Li4CaAs2 (R-3m)

Li4CaAs2 was modelled from Li4CaSb2 (R-3m; itself a constructed crystal) by replacing Sb by As.

Method
PBEsol: plane-wave DFT (VASP), gave the structure
HSE06: hybrid DFT (VASP), at the PBEsol geometry

Computing times, on virtual CPUs of a shared Intel Xeon server
Method | k-points | One run
PBEsol (VASP) | 6×6×6 | 46 s on 1 CPU
r2SCAN (VASP) | 6×6×6 | 1.9 min on 1 CPU
HSE06 (VASP) | 4×4×4 | 2.9 min on 4 CPUs
r2SCANh (VASP) | 4×4×4 | 4.6 min on 4 CPUs
One run is the wall time to compute the 7-atom cell from scratch, at fixed geometry with those k-points, plus any analysis of its bands, orbitals and charges, which differs between methods.

For the thermal conductivity, force constants were fitted to randomly displaced supercells, with k-meshes of their own, for the phonons' Boltzmann equation with three-phonon, four-phonon and isotope scattering. The crystal is perfect, ordered and at its 0 K volume, and conduction and scattering by electrons are left out. With PBEsol, half of about 90 measured crystals came within a fifth and nine in ten within a factor of 1.7, not counting the softest and most anharmonic, for which no value is given. Heat that tunnels between modes is added, by Wigner's formula. A learned potential lacks long-range dipole forces, and is typically 10 to 25% from DFT.

Structure
The crystal is trigonal (R-3m). Its primitive cell in extended XYZ format, in Å:
7
Lattice="-4.3192 0 0 2.1596 -3.7406 0 2.1596 1.2469 7.6068" pbc="T T T"
Li 0 0 3.121
Li 0 -2.494 4.486
Li -2.16 -1.247 2.065
Li 2.16 -1.247 5.541
Ca 0 0 0
As 0 0 5.734
As 0 -2.494 1.873

Stability
At 0 K, PBEsol finds no imaginary vibration at the zone centre.

Properties
Property | Method and value
Band gap (eV) | PBEsol gives 0.85, HSE06 gives 1.56
Formation energy (eV/atom) | PBEsol gives −0.862
Volume per atom (Å³) | PBEsol gives 17.56
Mean lattice thermal conductivity at 300 K (W/(m K)) | PBEsol gives 2.70

In PBEsol the gap is indirect; the valence edge is mainly As p; the conduction edge is mainly Ca d and Li p. The machine-learned potential PET-OMat-S+D3(BJ) disagrees on the mean lattice thermal conductivity at 300 K, giving 3.60 W/(m K). GAM typically makes a semiconductor's gap 0.7 eV too narrow. GAM in the program VASP disagrees on the band gap, giving 0.42 eV.